Relaxed surfaces of GaCr4S8 (F-43m)

Miller indices refer to the conventional cell with roughly a = 9.9 Å. A slab's termination, or an adsorbate's site, needn't be the most stable one. Unless it was free, the lattice is the bulk crystal's, which may come from another functional.

A (100) slab with H added as an adsorbate (8 Cr, 2 Ga, 1 H and 16 S atoms, net moment 23 μB), relaxed in r2SCAN with the first 13 atoms held:
27
Lattice="6.9855 0 0 0 6.9855 0 0 0 21.8659" pbc="T T F"
S 1.906 0 5.834
S 5.079 0 5.834
S 1.915 3.493 6.055
S 5.071 3.493 6.055
Cr 3.493 1.75 6.273
Cr 3.493 5.235 6.273
Ga 0 0 7.1
Cr 1.837 3.493 8.423
Cr 5.149 3.493 8.423
S 3.493 1.825 8.501
S 0 1.869 8.512
S 0 5.117 8.512
S 3.493 5.16 8.501
S 1.624 3.491 10.846
S 5.362 3.491 10.846
Cr 0 1.675 10.927
S 1.649 0.01 10.969
S 5.336 0.01 10.969
Cr 0 5.341 10.968
Ga 3.493 3.296 12.144
Cr 1.663 0.081 13.241
Cr 5.322 0.081 13.241
S 0 1.678 13.343
S 3.493 5.347 13.403
S 0 5.433 13.392
S 3.493 1.625 13.639
H 3.493 4.811 14.637

A (100) slab with H added as an adsorbate (8 Cr, 2 Ga, 1 H and 16 S atoms, net moment 23 μB), relaxed in r2SCAN with the first 13 atoms held:
27
Lattice="6.9855 0 0 0 6.9855 0 0 0 21.8659" pbc="T T F"
S 1.906 0 5.834
S 5.079 0 5.834
S 1.915 3.493 6.055
S 5.071 3.493 6.055
Cr 3.493 1.75 6.273
Cr 3.493 5.235 6.273
Ga 0 0 7.1
Cr 1.837 3.493 8.423
Cr 5.149 3.493 8.423
S 3.493 1.825 8.501
S 0 1.869 8.512
S 0 5.117 8.512
S 3.493 5.16 8.501
Cr 0 1.654 10.942
S 1.625 3.496 10.859
S 5.36 3.496 10.859
Cr 0 5.327 10.905
S 1.651 6.982 10.93
S 5.334 6.982 10.93
Ga 3.493 3.516 12.223
Cr 1.81 0.018 13.199
Cr 5.176 0.018 13.199
S 0 1.548 13.352
S 0 5.415 13.36
S 3.493 1.624 13.546
S 3.493 5.351 13.595
H 0 4.093 13.685

A (100) slab (8 Cr, 2 Ga and 16 S atoms, net moment 22 μB), relaxed in r2SCAN with the first 13 atoms held:
26
Lattice="6.9855 0 0 0 6.9855 0 0 0 21.8659" pbc="T T F"
S 1.906 0 5.834
S 5.079 0 5.834
S 1.915 3.493 6.055
S 5.071 3.493 6.055
Cr 3.493 1.75 6.273
Cr 3.493 5.235 6.273
Ga 0 0 7.1
Cr 1.837 3.493 8.423
Cr 5.149 3.493 8.423
S 3.493 1.825 8.501
S 0 1.869 8.512
S 0 5.117 8.512
S 3.493 5.16 8.501
S 1.667 0 10.864
S 5.319 0 10.864
Cr 0 1.657 10.942
S 1.624 3.493 10.853
S 5.361 3.493 10.853
Cr 0 5.328 10.942
Ga 3.493 3.493 12.266
Cr 1.741 0 13.093
Cr 5.244 0 13.093
S 0 1.579 13.31
S 0 5.405 13.309
S 3.493 1.586 13.53
S 3.493 5.399 13.531
